Relaxed structures from a DFT study of F on O's site in Si2N2O (Cmc21)

They can include metastable forms, forms that only their symmetry keeps from distorting, and reference structures, such as a clean host or a free molecule. Many lattices were held, and may come from another functional. Learned potentials proposed many of the starting structures, and made any amorphous part.

A supercell with the defect (1 F, 32 N, 15 O and 32 Si atoms, charge +1), relaxed in r2SCAN:
80
Lattice="8.8847 5.501 0 4.4423 -8.2515 4.8559 4.4423 2.7505 -9.7118" pbc="T T T"
Si 7.321 -0.835 -7.285
Si 6.015 1.898 -7.291
Si 11.756 1.899 -7.291
Si 10.625 4.71 -7.303
F 8.885 4.377 -7.059
O 4.441 1.6 -7.024
N 6.951 0.679 -6.532
N 10.818 0.679 -6.531
N 6.41 3.416 -6.519
N 11.356 3.416 -6.52
N 15.265 3.435 -6.534
N 10.824 6.196 -6.531
Si 6.011 -1.921 -4.861
Si 11.757 -1.909 -4.866
Si 7.314 0.822 -4.855
Si 10.451 0.829 -4.858
Si 16.194 0.837 -4.86
Si 6.016 3.573 -4.835
Si 11.755 3.573 -4.836
Si 10.461 6.338 -4.84
O 8.882 -4.333 -4.599
O 13.327 -1.608 -4.585
O 8.883 1.169 -4.606
O 13.321 3.923 -4.625
N 6.37 -3.433 -4.106
N 11.385 -3.44 -4.111
N 6.948 -0.688 -4.105
N 10.821 -0.683 -4.103
N 15.832 -0.681 -4.106
N 6.378 2.061 -4.102
N 11.388 2.063 -4.101
N 10.811 4.816 -4.108
Si 6.004 -3.574 -2.431
Si 11.588 -3.542 -2.446
Si 7.313 -0.837 -2.433
Si 10.444 -0.805 -2.431
Si 16.205 -0.799 -2.434
Si 6.014 1.916 -2.427
Si 11.759 1.922 -2.425
Si 10.454 4.668 -2.427
O 8.886 -1.175 -2.172
O 4.446 1.582 -2.163
O 13.324 1.579 -2.171
O 8.887 4.335 -2.166
N 6.944 -4.808 -1.675
N 6.374 -2.065 -1.677
N 11.393 -2.057 -1.674
N 1.937 0.684 -1.683
N 6.955 0.68 -1.681
N 10.817 0.69 -1.672
N 6.378 3.433 -1.678
N 11.396 3.437 -1.678
Si 7.317 -4.665 -0.001
Si 2.878 -1.924 -0.003
Si 6.009 -1.924 -0.004
Si 11.755 -1.915 0.017
Si 1.556 0.812 -0.018
Si 7.329 0.811 -0.017
Si 10.456 0.835 0.005
Si 6.012 3.592 -0.011
O 8.891 -4.328 0.233
O 13.329 -1.581 0.226
O 4.443 -1.576 0.261
O 8.885 1.171 0.264
N 1.934 -0.686 0.75
N 6.384 2.062 0.744
N 6.959 -6.183 0.752
N 6.381 -3.433 0.752
N 11.404 -3.437 0.751
N 6.949 -0.686 0.751
N 10.815 -0.684 0.753
N 11.395 2.067 0.752
Si 7.323 -6.33 2.429
Si 6.01 -3.584 2.425
Si 11.762 -3.58 2.432
Si 10.454 -0.826 2.431
O 4.445 -3.923 2.685
O 8.882 -1.15 2.691
N 6.953 -4.817 3.179
N 11.388 -2.067 3.178

A supercell with the defect (1 F, 32 N, 15 O and 32 Si atoms, charge +1), relaxed in HSE06:
80
Lattice="8.8847 5.501 0 4.4423 -8.2515 4.8559 4.4423 2.7505 -9.7118" pbc="T T T"
Si 7.318 -0.831 -7.284
Si 6.016 1.901 -7.29
Si 11.755 1.902 -7.29
Si 10.629 4.71 -7.301
F 8.885 4.393 -7.077
O 4.441 1.618 -7.037
N 6.938 0.676 -6.526
N 10.831 0.676 -6.526
N 6.419 3.414 -6.515
N 11.348 3.413 -6.515
N 15.277 3.431 -6.529
N 10.836 6.192 -6.526
Si 6.014 -1.923 -4.86
Si 11.754 -1.911 -4.864
Si 7.312 0.82 -4.853
Si 10.454 0.827 -4.856
Si 16.191 0.834 -4.859
Si 6.018 3.571 -4.833
Si 11.754 3.571 -4.834
Si 10.464 6.335 -4.838
O 8.882 -4.354 -4.609
O 13.327 -1.63 -4.595
O 8.883 1.149 -4.617
O 13.323 3.902 -4.634
N 6.384 -3.429 -4.101
N 11.37 -3.435 -4.106
N 6.935 -0.684 -4.1
N 10.834 -0.679 -4.097
N 15.818 -0.677 -4.1
N 6.391 2.065 -4.097
N 11.375 2.067 -4.095
N 10.826 4.819 -4.102
Si 6.007 -3.572 -2.429
Si 11.583 -3.541 -2.444
Si 7.31 -0.834 -2.431
Si 10.447 -0.802 -2.43
Si 16.202 -0.797 -2.433
Si 6.016 1.918 -2.426
Si 11.756 1.925 -2.423
Si 10.457 4.67 -2.426
O 8.886 -1.154 -2.184
O 4.446 1.602 -2.177
O 13.324 1.6 -2.184
O 8.886 4.355 -2.181
N 6.931 -4.812 -1.67
N 6.387 -2.069 -1.672
N 11.38 -2.06 -1.668
N 1.949 0.68 -1.677
N 6.942 0.677 -1.676
N 10.83 0.686 -1.666
N 6.39 3.43 -1.673
N 11.383 3.433 -1.672
Si 7.314 -4.667 0
Si 2.875 -1.926 -0.001
Si 6.011 -1.926 -0.002
Si 11.752 -1.917 0.018
Si 1.558 0.81 -0.017
Si 7.327 0.808 -0.016
Si 10.459 0.832 0.006
Si 6.014 3.589 -0.009
O 8.89 -4.349 0.223
O 13.329 -1.605 0.215
O 4.443 -1.597 0.25
O 8.886 1.149 0.252
N 6.398 2.066 0.749
N 6.945 -6.178 0.757
N 6.393 -3.429 0.758
N 11.389 -3.433 0.756
N 1.948 -0.681 0.756
N 6.936 -0.682 0.756
N 10.829 -0.68 0.758
N 11.382 2.072 0.758
Si 7.32 -6.327 2.43
Si 6.012 -3.581 2.426
Si 11.759 -3.577 2.433
Si 10.457 -0.824 2.432
O 4.445 -3.902 2.673
O 8.882 -1.132 2.677
N 6.94 -4.82 3.185
N 11.375 -2.071 3.184

A supercell with the defect (1 F, 32 N, 15 O and 32 Si atoms, charge +1), relaxed in PBEsol:
80
Lattice="8.8847 5.501 0 4.4423 -8.2515 4.8559 4.4423 2.7505 -9.7118" pbc="T T T"
Si 7.327 -0.841 -7.288
Si 6.01 1.891 -7.294
Si 11.76 1.892 -7.294
Si 10.618 4.706 -7.309
O 4.441 1.561 -7.003
F 8.885 4.338 -7.046
N 6.971 0.682 -6.541
N 10.798 0.682 -6.541
N 6.394 3.416 -6.527
N 11.371 3.416 -6.527
N 15.245 3.438 -6.544
N 10.803 6.201 -6.539
Si 6.005 -1.915 -4.865
Si 11.762 -1.902 -4.869
Si 7.32 0.827 -4.857
Si 10.445 0.835 -4.86
Si 16.198 0.844 -4.863
Si 6.012 3.58 -4.837
Si 11.759 3.58 -4.839
Si 10.456 6.345 -4.841
O 8.881 -4.295 -4.575
O 13.327 -1.57 -4.562
O 8.883 1.207 -4.583
O 13.321 3.963 -4.604
N 6.35 -3.436 -4.116
N 11.402 -3.442 -4.123
N 6.967 -0.692 -4.114
N 10.802 -0.686 -4.112
N 15.85 -0.684 -4.115
N 6.358 2.057 -4.112
N 11.407 2.059 -4.11
N 10.789 4.812 -4.118
Si 11.594 -3.546 -2.451
Si 5.998 -3.581 -2.434
Si 7.319 -0.845 -2.436
Si 10.439 -0.811 -2.434
Si 16.21 -0.805 -2.437
Si 6.009 1.908 -2.43
Si 11.763 1.916 -2.427
Si 10.449 4.662 -2.43
O 8.887 -1.216 -2.151
O 4.447 1.541 -2.139
O 13.324 1.539 -2.149
O 8.887 4.295 -2.142
N 6.964 -4.804 -1.685
N 6.354 -2.062 -1.687
N 11.415 -2.051 -1.682
N 1.917 0.688 -1.693
N 6.976 0.683 -1.692
N 10.796 0.694 -1.68
N 6.358 3.436 -1.689
N 11.416 3.441 -1.688
Si 7.323 -4.658 -0.005
Si 2.884 -1.917 -0.006
Si 6.003 -1.918 -0.006
Si 11.761 -1.907 0.016
Si 1.549 0.819 -0.022
Si 7.335 0.817 -0.02
Si 10.451 0.842 0.002
Si 6.006 3.599 -0.015
O 8.892 -4.287 0.255
O 4.444 -1.538 0.285
O 13.33 -1.538 0.251
O 8.885 1.21 0.288
N 6.981 -6.185 0.742
N 6.362 -3.436 0.743
N 11.425 -3.44 0.741
N 1.916 -0.689 0.74
N 6.968 -0.689 0.741
N 10.794 -0.687 0.743
N 6.365 2.059 0.731
N 11.415 2.065 0.743
Si 7.329 -6.337 2.426
Si 6.005 -3.591 2.421
Si 11.768 -3.586 2.43
Si 10.448 -0.832 2.428
O 4.445 -3.965 2.706
O 8.881 -1.189 2.714
N 6.974 -4.814 3.169
N 11.406 -2.064 3.169

A supercell with the defect (1 F, 32 N, 15 O and 32 Si atoms, charge +1), relaxed in RPBE:
80
Lattice="8.8847 5.501 0 4.4423 -8.2515 4.8559 4.4423 2.7505 -9.7118" pbc="T T T"
Si 7.332 -0.851 -7.289
Si 6.002 1.881 -7.297
Si 11.769 1.882 -7.295
Si 10.617 4.7 -7.31
O 4.438 1.506 -6.99
F 8.884 4.277 -7.023
N 6.995 0.687 -6.55
N 10.772 0.687 -6.55
N 15.218 3.443 -6.553
N 6.363 3.42 -6.535
N 11.403 3.421 -6.535
N 10.776 6.205 -6.548
Si 6 -1.905 -4.865
Si 11.766 -1.892 -4.87
Si 7.326 0.838 -4.859
Si 10.439 0.846 -4.862
Si 16.204 0.853 -4.865
Si 6.005 3.589 -4.836
Si 11.767 3.59 -4.838
Si 10.449 6.354 -4.842
O 8.882 -4.246 -4.56
O 8.883 1.263 -4.57
O 13.322 4.015 -4.584
O 13.325 -1.516 -4.549
N 11.427 -3.447 -4.131
N 6.995 -0.696 -4.124
N 10.775 -0.69 -4.121
N 15.874 -0.688 -4.124
N 6.331 2.052 -4.12
N 11.434 2.055 -4.119
N 15.21 2.061 -4.125
N 10.763 4.807 -4.127
Si 11.594 -3.553 -2.453
Si 5.993 -3.59 -2.435
Si 7.325 -0.853 -2.437
Si 10.432 -0.82 -2.435
Si 16.215 -0.814 -2.439
Si 6.003 1.899 -2.431
Si 11.771 1.906 -2.429
Si 10.443 4.651 -2.431
O 8.887 -1.265 -2.134
O 4.447 1.492 -2.122
O 13.325 1.486 -2.134
O 8.888 4.242 -2.126
N 6.992 -4.798 -1.694
N 6.327 -2.057 -1.696
N 11.439 -2.047 -1.691
N 1.892 0.691 -1.703
N 7.001 0.688 -1.7
N 10.771 0.699 -1.69
N 6.333 3.441 -1.697
N 11.444 3.445 -1.697
Si 7.329 -4.648 -0.005
Si 2.891 -1.908 -0.007
Si 5.997 -1.907 -0.007
Si 11.767 -1.899 0.014
Si 1.543 0.827 -0.023
Si 7.342 0.826 -0.021
Si 10.445 0.85 0.001
Si 5.999 3.609 -0.016
O 8.892 -4.236 0.276
O 4.443 -1.485 0.301
O 13.329 -1.486 0.269
O 8.885 1.26 0.303
N 7.007 -6.19 0.733
N 6.334 -3.441 0.734
N 11.453 -3.446 0.732
N 1.89 -0.694 0.731
N 6.995 -0.694 0.733
N 10.769 -0.692 0.734
N 6.339 2.055 0.724
N 11.441 2.06 0.734
Si 7.335 -6.346 2.424
Si 5.997 -3.6 2.42
Si 11.776 -3.596 2.428
Si 10.443 -0.842 2.426
O 4.444 -4.015 2.723
O 8.883 -1.246 2.729
N 6.997 -4.81 3.16
N 11.435 -2.06 3.159
